Relaxed structures: P42/mnm MgF2(110) on Pnma SrY2O4(100)

4 cells of MgF2(110) on 2 of SrY2O4(100), with [1-10] along [010]; the film is strained by +5.0% and −1.8% in the plane and +0.3% along its normal. The learned potential PET-MAD placed the film on the substrate, for up to three pairs of terminations. DFT then relaxed up to 6 Å on each side of the interface, with the rest of the substrate held and the rest of the film rigid, and the same atoms of each slab alone.

The interface (96 F, 48 Mg, 64 O, 16 Sr and 32 Y atoms), relaxed in r2SCAN+rVV10:
256
Lattice="6.8076 0 0 0 11.8885 0 0 0 53.76" pbc="T T F"
Sr 2.556 1.918 6.831
Sr 5.96 1.918 6.831
O 0.852 3.631 7.07
O 4.256 3.631 7.07
O 0.85 0.224 7.735
O 4.254 0.224 7.735
Y 2.552 4.655 8.29
Y 5.955 4.655 8.29
O 2.553 6.804 8.447
O 5.957 6.804 8.447
Y 2.554 10.604 8.454
Y 5.958 10.604 8.454
O 0.852 9.457 9.07
O 4.256 9.457 9.07
O 2.553 2.528 9.267
O 5.957 2.528 9.267
Y 0.852 7.282 9.73
Y 4.255 7.282 9.73
Y 0.852 1.358 9.925
Y 4.256 1.358 9.925
O 0.851 4.969 9.863
O 4.255 4.969 9.863
O 2.551 11.655 10.34
O 5.955 11.655 10.34
O 2.553 8.057 11.246
O 5.957 8.057 11.246
Sr 2.554 4.231 11.612
Sr 5.958 4.231 11.612
Sr 0.851 10.018 11.62
Sr 4.255 10.018 11.62
O 0.851 2.064 12.009
O 4.255 2.064 12.009
O 0.851 5.712 12.859
O 4.255 5.712 12.859
Y 2.553 1.329 13.35
Y 5.957 1.329 13.35
Y 2.553 7.259 13.356
Y 5.957 7.259 13.356
O 2.553 10.966 13.377
O 5.957 10.966 13.377
O 0.851 8.517 13.979
O 4.255 8.517 13.979
O 2.553 3.371 14.277
O 5.957 3.371 14.277
O 0.851 0.922 14.879
O 4.255 0.922 14.879
Y 0.851 4.63 14.9
Y 4.255 4.63 14.9
Y 0.851 10.559 14.906
Y 4.255 10.559 14.906
O 2.553 6.177 15.397
O 5.957 6.177 15.397
O 2.553 9.801 16.25
O 5.957 9.801 16.25
Sr 0.851 7.727 16.613
Sr 4.255 7.727 16.613
Sr 2.553 1.783 16.658
Sr 5.957 1.783 16.658
O 0.851 3.857 17.021
O 4.255 3.857 17.021
O 0.851 0.233 17.875
O 4.255 0.233 17.875
Y 2.553 4.615 18.365
Y 5.957 4.615 18.365
O 2.553 6.867 18.392
O 5.957 6.867 18.392
Y 2.553 10.574 18.371
Y 5.957 10.574 18.371
O 0.851 9.315 18.994
O 4.255 9.315 18.994
O 2.553 2.573 19.292
O 5.957 2.573 19.292
Y 0.851 1.315 19.916
Y 4.255 1.315 19.916
O 0.851 5.022 19.894
O 4.255 5.022 19.894
Y 0.851 7.273 19.922
Y 4.255 7.273 19.922
O 2.553 11.656 20.412
O 5.957 11.656 20.412
O 2.555 8.015 21.26
O 5.955 8.024 21.269
Sr 2.557 4.056 21.639
Sr 5.953 4.08 21.642
Sr 0.859 10.162 21.632
Sr 4.253 10.163 21.625
O 0.861 2.108 22.035
O 4.258 2.106 22.033
O 0.849 5.697 22.918
O 4.255 5.695 22.942
Y 2.554 7.243 23.305
Y 5.948 7.313 23.356
O 2.577 10.903 23.428
O 5.966 10.927 23.385
Y 2.567 1.337 23.549
Y 5.973 1.349 23.544
O 0.909 8.455 24.001
O 4.194 8.468 24.016
O 2.559 3.502 24.223
O 5.954 3.497 24.196
O 0.865 0.848 24.843
O 4.269 0.857 24.833
Y 0.84 4.641 24.802
Y 4.272 4.64 24.848
Y 0.864 10.584 24.943
Y 4.323 10.61 24.926
O 5.948 6.169 25.399
O 2.533 6.14 25.603
O 5.999 9.562 25.953
Sr 0.735 7.762 26.407
Sr 4.257 7.843 26.427
O 2.485 9.668 26.6
F 5.68 0.856 28.024
F 5.594 3.908 27.988
F 5.746 6.894 28.177
F 5.276 9.679 28.33
Mg 2.438 9.88 28.54
F 0.978 8.27 29.048
Mg 5.634 2.353 29.138
F 3.511 8.15 29.106
F 0.987 11.242 29.059
F 0.963 2.4 29.204
F 3.515 2.373 29.223
F 0.974 5.335 29.215
Mg 5.678 11.295 29.22
F 3.548 11.38 29.213
F 3.531 5.348 29.26
Mg 5.645 5.306 29.271
Mg 2.201 0.856 29.403
Mg 2.261 3.839 29.452
Mg 2.22 6.827 29.532
Mg 5.724 8.323 29.514
F 5.709 0.9 30.597
F 5.663 3.827 30.586
F 5.699 6.76 30.682
F 5.791 9.84 30.723
F 2.232 0.895 31.334
F 2.287 9.759 31.324
F 2.261 3.853 31.367
F 2.243 6.792 31.402
Mg 5.686 0.869 32.586
F 0.217 2.367 32.627
F 4.325 2.355 32.612
Mg 5.671 3.828 32.594
F 0.214 5.308 32.635
F 4.329 5.317 32.625
F 0.217 8.278 32.644
Mg 2.283 8.336 32.632
F 4.354 8.289 32.613
Mg 2.283 11.242 32.587
F 4.341 11.285 32.628
Mg 2.268 2.34 32.666
Mg 2.27 5.32 32.696
Mg 5.684 6.802 32.658
Mg 5.7 9.804 32.653
F 0.231 11.294 32.666
F 2.282 0.866 33.929
F 2.282 3.838 33.929
F 2.282 6.81 33.929
F 2.282 9.782 33.929
F 5.685 0.866 34.614
F 5.685 3.839 34.614
F 5.685 6.811 34.614
F 5.685 9.783 34.614
Mg 2.281 0.867 35.898
F 3.625 2.348 35.897
F 0.938 2.356 35.899
Mg 5.684 2.352 35.899
Mg 2.281 3.839 35.898
F 0.938 5.328 35.899
F 3.625 5.32 35.897
Mg 5.684 5.324 35.899
Mg 2.281 6.811 35.898
F 0.938 8.3 35.899
F 3.625 8.292 35.897
Mg 5.684 8.297 35.899
Mg 2.281 9.783 35.898
F 0.938 11.272 35.899
F 3.625 11.264 35.897
Mg 5.684 11.269 35.899
F 5.685 0.866 37.183
F 5.685 3.838 37.183
F 5.685 6.81 37.183
F 5.685 9.782 37.183
F 2.281 0.866 37.867
F 2.281 3.839 37.867
F 2.281 6.811 37.867
F 2.281 9.783 37.867
F 0.221 2.348 39.15
F 0.221 5.32 39.15
F 0.221 8.292 39.15
F 0.221 11.264 39.15
Mg 5.685 0.867 39.151
Mg 2.28 2.352 39.152
F 4.341 2.356 39.152
Mg 5.685 3.839 39.151
Mg 2.28 5.324 39.152
F 4.341 5.328 39.152
Mg 5.685 6.811 39.151
Mg 2.28 8.297 39.152
F 4.341 8.3 39.152
Mg 5.685 9.783 39.151
Mg 2.28 11.269 39.152
F 4.341 11.272 39.152
F 2.282 0.866 40.436
F 2.282 3.838 40.436
F 2.282 6.81 40.436
F 2.282 9.782 40.436
F 5.685 0.866 41.12
F 5.685 3.839 41.12
F 5.685 6.811 41.12
F 5.685 9.783 41.12
F 0.933 2.352 42.422
F 3.633 2.352 42.421
Mg 5.685 2.352 42.382
F 0.933 5.324 42.422
F 3.633 5.324 42.421
Mg 5.685 5.324 42.382
F 0.933 8.297 42.422
F 3.633 8.296 42.421
Mg 5.685 8.297 42.382
F 0.933 11.269 42.422
F 3.633 11.268 42.421
Mg 5.685 11.269 42.382
Mg 2.282 0.867 42.454
Mg 2.282 3.839 42.454
Mg 2.282 6.811 42.454
Mg 2.282 9.783 42.454
F 5.684 0.865 43.681
F 5.684 3.837 43.681
F 5.684 6.809 43.681
F 5.684 9.782 43.681
F 2.283 0.867 44.432
F 2.283 3.839 44.432
F 2.283 6.811 44.432
F 2.283 9.783 44.432
Mg 5.687 0.867 45.599
Mg 5.687 3.839 45.599
Mg 5.687 6.811 45.599
Mg 5.687 9.783 45.599
F 0.15 2.353 45.805
Mg 2.284 2.353 45.83
F 4.418 2.352 45.798
F 0.15 5.325 45.805
Mg 2.284 5.326 45.83
F 4.418 5.324 45.798
F 0.15 8.297 45.805
Mg 2.284 8.298 45.83
F 4.418 8.296 45.798
F 0.15 11.269 45.805
Mg 2.284 11.27 45.83
F 4.418 11.268 45.798
F 2.28 0.867 46.995
F 2.28 3.839 46.995
F 2.28 6.811 46.995
F 2.28 9.783 46.995

The strained slab of P42/mnm MgF2(110) alone (96 F and 48 Mg atoms), relaxed in r2SCAN+rVV10:
144
Lattice="6.8076 0 0 0 11.8885 0 0 0 32" pbc="T T F"
F 5.698 0.855 6.539
F 5.699 3.827 6.539
F 5.699 6.8 6.539
F 5.699 9.772 6.539
F 1.026 2.341 7.731
F 3.564 2.341 7.733
Mg 5.699 2.341 7.688
F 1.026 5.313 7.731
F 3.564 5.313 7.733
Mg 5.699 5.314 7.688
F 1.026 8.285 7.731
F 3.564 8.285 7.733
Mg 5.699 8.286 7.688
F 1.026 11.257 7.731
F 3.564 11.257 7.733
Mg 5.699 11.258 7.688
Mg 2.295 0.855 7.922
Mg 2.295 3.827 7.922
Mg 2.295 6.799 7.922
Mg 2.295 9.771 7.922
F 5.7 0.855 9.099
F 5.7 3.828 9.099
F 5.7 6.8 9.099
F 5.7 9.771 9.099
F 2.294 0.855 9.844
F 2.294 3.827 9.844
F 2.294 6.799 9.844
F 2.294 9.771 9.844
Mg 5.698 0.855 11.072
F 0.241 2.341 11.108
Mg 2.294 2.341 11.142
F 4.347 2.341 11.107
Mg 5.698 3.827 11.072
F 0.241 5.313 11.107
Mg 2.294 5.313 11.142
F 4.347 5.313 11.106
Mg 5.698 6.799 11.072
F 0.241 8.285 11.107
Mg 2.294 8.285 11.142
F 4.347 8.285 11.106
Mg 5.698 9.771 11.072
F 0.241 11.257 11.108
Mg 2.294 11.257 11.142
F 4.347 11.257 11.106
F 2.294 0.855 12.404
F 2.294 3.827 12.404
F 2.294 6.799 12.404
F 2.294 9.771 12.404
F 5.698 0.855 13.088
F 5.698 3.828 13.088
F 5.698 6.8 13.088
F 5.698 9.772 13.088
Mg 2.294 0.856 14.373
F 0.95 2.345 14.373
F 3.638 2.337 14.371
Mg 5.697 2.341 14.373
Mg 2.294 3.828 14.373
F 0.95 5.317 14.373
F 3.638 5.309 14.371
Mg 5.697 5.314 14.373
Mg 2.294 6.8 14.373
F 0.95 8.289 14.373
F 3.638 8.281 14.371
Mg 5.697 8.286 14.373
Mg 2.294 9.772 14.373
F 0.95 11.261 14.373
F 3.638 11.253 14.371
Mg 5.697 11.258 14.373
F 5.698 0.855 15.657
F 5.698 3.827 15.657
F 5.698 6.799 15.657
F 5.698 9.771 15.657
F 2.294 0.855 16.342
F 2.294 3.828 16.342
F 2.294 6.8 16.342
F 2.294 9.772 16.342
Mg 5.698 0.856 17.626
F 0.234 2.337 17.624
Mg 2.293 2.341 17.626
F 4.354 2.345 17.627
Mg 5.698 3.828 17.626
F 0.234 5.309 17.624
Mg 2.293 5.314 17.626
F 4.354 5.317 17.627
Mg 5.698 6.8 17.626
F 0.234 8.281 17.624
Mg 2.293 8.286 17.626
F 4.354 8.289 17.627
Mg 5.698 9.772 17.626
F 0.234 11.253 17.624
Mg 2.293 11.258 17.626
F 4.354 11.261 17.627
F 2.294 0.855 18.91
F 2.294 3.827 18.91
F 2.294 6.799 18.91
F 2.294 9.771 18.91
F 5.698 0.855 19.595
F 5.698 3.828 19.595
F 5.698 6.8 19.595
F 5.698 9.772 19.595
Mg 2.295 0.856 20.928
F 0.945 2.341 20.897
F 3.645 2.341 20.895
Mg 5.698 2.341 20.856
Mg 2.295 3.828 20.928
F 0.945 5.314 20.897
F 3.645 5.313 20.895
Mg 5.698 5.313 20.856
Mg 2.295 6.8 20.928
F 0.945 8.286 20.897
F 3.645 8.285 20.895
Mg 5.698 8.286 20.856
Mg 2.295 9.772 20.928
F 0.945 11.258 20.897
F 3.645 11.258 20.895
Mg 5.698 11.258 20.856
F 5.696 0.854 22.156
F 5.696 3.826 22.156
F 5.696 6.798 22.156
F 5.696 9.771 22.156
F 2.295 0.856 22.906
F 2.295 3.828 22.906
F 2.295 6.8 22.906
F 2.295 9.772 22.906
Mg 5.7 0.856 24.074
Mg 5.7 3.828 24.074
Mg 5.7 6.8 24.074
Mg 5.7 9.772 24.074
F 0.163 2.342 24.28
Mg 2.296 2.342 24.305
F 4.43 2.341 24.273
F 0.163 5.314 24.28
Mg 2.296 5.315 24.305
F 4.43 5.313 24.273
F 0.163 8.286 24.28
Mg 2.296 8.287 24.305
F 4.43 8.285 24.273
F 0.163 11.258 24.28
Mg 2.296 11.259 24.305
F 4.43 11.257 24.273
F 2.292 0.856 25.469
F 2.292 3.828 25.469
F 2.292 6.8 25.469
F 2.292 9.772 25.469
